Relaxed structures from a DFT study of gaseous ZnEt(NiPr2); name: (diisopropylamido)(ethyl)zinc

They can include metastable forms and fragments. An ion may have rearranged or come apart. Learned potentials proposed many of the starting structures.

The neutral form of ZnEt(NiPr2) (8 C, 19 H, 1 N and 1 Zn atoms, singlet), relaxed in ωB97X-D3(BJ):
29
pbc="F F F"
Zn 1.019 0.42 0.583
C 3.35 2.072 -0.003
C 2.69 1.253 1.118
H 4.301 2.531 0.321
H 3.577 1.452 -0.886
H 2.7 2.894 -0.348
H 2.505 1.897 1.996
H 3.384 0.468 1.468
C -2.227 0.853 -1.37
C -1.036 -0.115 -1.333
C 0.1 0.412 -2.21
N -0.542 -0.341 0.016
C -1.349 -1.192 0.875
C -1.235 -2.678 0.505
C -0.945 -0.976 2.332
H -2.63 0.959 -2.391
H -1.914 1.848 -1.012
H -3.046 0.505 -0.722
H -1.37 -1.076 -1.774
H 0.937 -0.305 -2.244
H -0.234 0.6 -3.242
H 0.479 1.375 -1.817
H -2.417 -0.906 0.787
H -1.497 -2.85 -0.55
H -0.199 -3.025 0.656
H -1.905 -3.3 1.123
H -1.532 -1.607 3.017
H 0.119 -1.245 2.481
H -1.084 0.076 2.628

The cation of ZnEt(NiPr2) (8 C, 19 H, 1 N and 1 Zn atoms, charge +1, doublet), relaxed in ωB97X-D3(BJ):
29
pbc="F F F"
Zn 1.009 0.437 0.586
C 3.368 2.012 -0.035
C 2.662 1.275 1.114
H 4.307 2.469 0.315
H 3.628 1.335 -0.864
H 2.75 2.824 -0.449
H 2.434 1.964 1.944
H 3.31 0.489 1.536
C -2.119 1.14 -1.175
C -1.167 -0.061 -1.334
C -0.011 0.234 -2.286
N -0.647 -0.381 -0.018
C -1.38 -1.314 0.816
C -0.854 -2.728 0.499
C -1.202 -0.944 2.285
H -2.55 1.383 -2.158
H -1.577 2.027 -0.809
H -2.943 0.917 -0.483
H -1.751 -0.927 -1.692
H 0.674 -0.623 -2.369
H -0.395 0.457 -3.292
H 0.56 1.123 -1.96
H -2.445 -1.266 0.531
H -0.983 -2.981 -0.564
H 0.213 -2.819 0.759
H -1.417 -3.458 1.098
H -1.774 -1.633 2.923
H -0.143 -1.028 2.593
H -1.556 0.078 2.49

The anion of ZnEt(NiPr2) (8 C, 19 H, 1 N and 1 Zn atoms, charge -1, doublet), relaxed in ωB97X-D3(BJ):
29
pbc="F F F"
Zn 1.447 -0.342 0.923
C 2.311 2.472 0.286
C 2.869 1.06 0.515
H 3.091 3.236 0.081
H 1.608 2.503 -0.565
H 1.743 2.828 1.165
H 3.594 1.072 1.348
H 3.441 0.726 -0.374
C -1.385 1.061 -1.487
C -0.606 -0.249 -1.247
C 0.68 -0.249 -2.077
N -0.341 -0.472 0.16
C -1.453 -1.101 0.845
C -1.436 -2.636 0.715
C -1.49 -0.694 2.319
H -1.667 1.193 -2.548
H -0.767 1.919 -1.176
H -2.308 1.078 -0.884
H -1.237 -1.074 -1.651
H 1.215 -1.205 -1.957
H 0.467 -0.097 -3.149
H 1.356 0.556 -1.747
H -2.409 -0.749 0.393
H -1.395 -2.933 -0.347
H -0.535 -3.033 1.211
H -2.33 -3.105 1.167
H -2.331 -1.171 2.855
H -0.552 -0.996 2.815
H -1.582 0.401 2.411
